Relaxed crystal structures

LaPr3Ga4O12 (Pm), relaxed in r2SCAN:
{"group": "Pm", "cell": {"a": 5.489, "b": 7.771, "c": 5.513, "beta": 90.04}, "sites": [["La", "1a", -0.0014, 0, -0.0018], ["Pr", "1a", 0.4831, 0, 0.5042], ["Pr", "1b", 0.5002, 0.5, 0.4334], ["Pr", "1b", 0.9829, 0.5, 0.9318], ["Ga", "2c", 0.4916, 0.2508, 0.9691], ["Ga", "2c", 0.9921, 0.2505, 0.4674], ["O", "1a", 0.5632, 0, 0.9547], ["O", "1a", 0.9165, 0, 0.4569], ["O", "1b", 0.0673, 0.5, 0.4835], ["O", "1b", 0.4158, 0.5, 0.9833], ["O", "2c", 0.2115, 0.2108, 0.7503], ["O", "2c", 0.2761, 0.2109, 0.2536], ["O", "2c", 0.7113, 0.2906, 0.6872], ["O", "2c", 0.7735, 0.292, 0.1865]]}

Pr2CuTaO6 (P21/c), relaxed in r2SCAN:
{"group": "P2_1/n", "cell": {"a": 5.698, "b": 6.338, "c": 7.413, "beta": 87.78}, "sites": [["Pr", "4e", 0.9858, 0.0825, 0.2519], ["Cu", "2c", 0, 0.5, 0], ["Ta", "2b", 0.5, 0, 0], ["O", "4e", 0.1095, 0.4555, 0.2421], ["O", "4e", 0.6359, 0.2799, 0.0589], ["O", "4e", 0.2019, 0.1437, 0.9516]]}

Pr4O5Te (P-3m1), relaxed in r2SCAN:
{"group": "P-3m1", "cell": {"a": 4.003, "c": 13.493}, "sites": [["Pr", "2d", "1/3", "2/3", 0.1067], ["Pr", "2d", "1/3", "2/3", 0.6707], ["Te", "1b", 0, 0, 0.5], ["O", "1a", 0, 0, 0], ["O", "2d", "1/3", "2/3", 0.2838], ["O", "2d", "1/3", "2/3", 0.8489]]}

Li3Pr8CuTa4O24 (P-1), relaxed in r2SCAN:
{"group": "P-1", "cell": {"a": 8.104, "b": 8.075, "c": 7.873, "alpha": 90.62, "beta": 89.38, "gamma": 86.88}, "sites": [["Cu", "1a", 0, 0, 0], ["Li", "1e", 0.5, 0.5, 0], ["Li", "1f", 0.5, 0, 0.5], ["Li", "1g", 0, 0.5, 0.5], ["Ta", "1b", 0, 0, 0.5], ["Ta", "1c", 0, 0.5, 0], ["Ta", "1d", 0.5, 0, 0], ["Ta", "1h", 0.5, 0.5, 0.5], ["Pr", "2i", 0.7735, 0.789, 0.2489], ["Pr", "2i", 0.2752, 0.2897, 0.248], ["Pr", "2i", 0.2907, 0.7728, 0.2519], ["Pr", "2i", 0.7895, 0.276, 0.2524], ["O", "2i", 0.0343, 0.9256, 0.2605], ["O", "2i", 0.532, 0.433, 0.2582], ["O", "2i", 0.4277, 0.0318, 0.2411], ["O", "2i", 0.932, 0.5333, 0.2419], ["O", "2i", 0.2321, 0.5553, 0.0537], ["O", "2i", 0.7284, 0.0543, 0.0601], ["O", "2i", 0.0522, 0.2321, 0.4407], ["O", "2i", 0.5516, 0.7332, 0.4453], ["O", "2i", 0.9421, 0.7357, 0.9512], ["O", "2i", 0.4448, 0.2377, 0.9518], ["O", "2i", 0.2365, 0.9473, 0.5506], ["O", "2i", 0.737, 0.446, 0.5468]]}
